Relaxed crystal structures

Ba2MgBr6 (P21/c), relaxed in r2SCAN+rVV10:
{"group": "P2_1/c", "cell": {"a": 6.942, "b": 8.222, "c": 12.094, "beta": 123.51}, "sites": [["Ba", "4e", 0.2854, 0.1036, 0.743], ["Mg", "2a", 0, 0, 0], ["Br", "4e", 0.1616, 0.019, 0.2538], ["Br", "4e", 0.2116, 0.7055, 0.0479], ["Br", "4e", 0.3678, 0.1673, 0.046]]}

Na2MgBr4 (Cmmm), relaxed in r2SCAN+rVV10:
{"group": "Cmmm", "cell": {"a": 8.37, "b": 11.615, "c": 3.979}, "sites": [["Na", "4e", 0.25, 0.25, 0], ["Mg", "2c", 0.5, 0, 0.5], ["Br", "4g", 0.2785, 0, 0], ["Br", "4j", 0, 0.2689, 0.5]]}

Na2MgBr4 (Pbam), relaxed in r2SCAN+rVV10:
{"group": "Pbam", "cell": {"a": 7.292, "b": 12.526, "c": 4}, "sites": [["Mg", "2a", 0, 0, 0], ["Na", "4h", 0.0895, 0.3202, 0.5], ["Br", "4h", 0.2416, 0.0441, 0.5], ["Br", "4g", 0.3819, 0.3015, 0]]}

MgNbBr6 (P-31c), relaxed in r2SCAN+rVV10:
{"group": "P-31c", "cell": {"a": 6.624, "c": 12.308}, "sites": [["Mg", "2a", 0, 0, 0.25], ["Nb", "2c", "1/3", "2/3", 0.25], ["Br", "12i", 0.0244, 0.3413, 0.1282]]}

MgHfBr6 (P-31c), relaxed in r2SCAN+rVV10:
{"group": "P-31c", "cell": {"a": 6.631, "c": 12.454}, "sites": [["Mg", "2a", 0, 0, 0.25], ["Hf", "2c", "1/3", "2/3", 0.25], ["Br", "12i", 0.0191, 0.3393, 0.1283]]}

MgHfBr6 (R-3), relaxed in r2SCAN+rVV10:
{"group": "R-3", "cell": {"a": 6.564, "c": 18.007}, "sites": [["Mg", "3a", 0, 0, 0], ["Hf", "3b", 0, 0, 0.5], ["Br", "18f", 0.3327, 0.3399, 0.0841]]}
